Relaxed crystal structures

Fe2CuGe2 (Pmma), relaxed in PBE:
{"group": "Pmma", "cell": {"a": 4.928, "b": 3.964, "c": 6.851}, "sites": [["Fe", "2a", 0, 0, 0], ["Fe", "2e", 0.25, 0, 0.3457], ["Cu", "2d", 0, 0.5, 0.5], ["Ge", "2e", 0.25, 0, 0.695], ["Ge", "2f", 0.25, 0.5, 0.1336]]}

Ti2FeCu (Fm-3m), relaxed in PBE:
{"group": "Fm-3m", "cell": {"a": 6.03}, "sites": [["Ti", "8c", 0.25, 0.25, 0.25], ["Fe", "4a", 0, 0, 0], ["Cu", "4b", 0.5, 0.5, 0.5]]}

Nb5Cu4Si4 (I4/m), relaxed in PBE:
{"group": "I4/m", "cell": {"a": 10.234, "c": 3.613}, "sites": [["Nb", "2a", 0, 0, 0], ["Nb", "8h", 0.3044, 0.3711, 0], ["Si", "8h", 0.0592, 0.2524, 0], ["Cu", "8h", 0.8959, 0.4178, 0]]}

Ta5Cu4Si4 (I4/m), relaxed in PBE:
{"group": "I4/m", "cell": {"a": 10.181, "c": 3.621}, "sites": [["Ta", "2a", 0, 0, 0], ["Ta", "8h", 0.3047, 0.3713, 0], ["Si", "8h", 0.0594, 0.2524, 0], ["Cu", "8h", 0.8956, 0.4171, 0]]}

TiCuAl (Cmcm), relaxed in PBE:
{"group": "Cmcm", "cell": {"a": 4.985, "b": 8.682, "c": 8.158}, "sites": [["Ti", "8f", 0, 0.3323, 0.0663], ["Al", "4a", 0, 0, 0], ["Al", "4c", 0, 0.8148, 0.25], ["Cu", "8g", 0.2546, 0.0762, 0.25]]}

CoCuAl3 (P3m1), relaxed in PBE:
{"group": "P3m1", "cell": {"a": 4.081, "c": 4.937}, "sites": [["Al", "1a", 0, 0, 0], ["Co", "1b", "1/3", "2/3", 0.0909], ["Al", "1b", "1/3", "2/3", 0.5894], ["Cu", "1c", "2/3", "1/3", 0.8017], ["Al", "1c", "2/3", "1/3", 0.2991]]}

TaCuAl (Cmcm), relaxed in PBE:
{"group": "Cmcm", "cell": {"a": 5.107, "b": 8.574, "c": 8.006}, "sites": [["Ta", "8f", 0, 0.3348, 0.0664], ["Cu", "4a", 0, 0, 0], ["Cu", "4c", 0, 0.8292, 0.25], ["Al", "8g", 0.2548, 0.0852, 0.25]]}
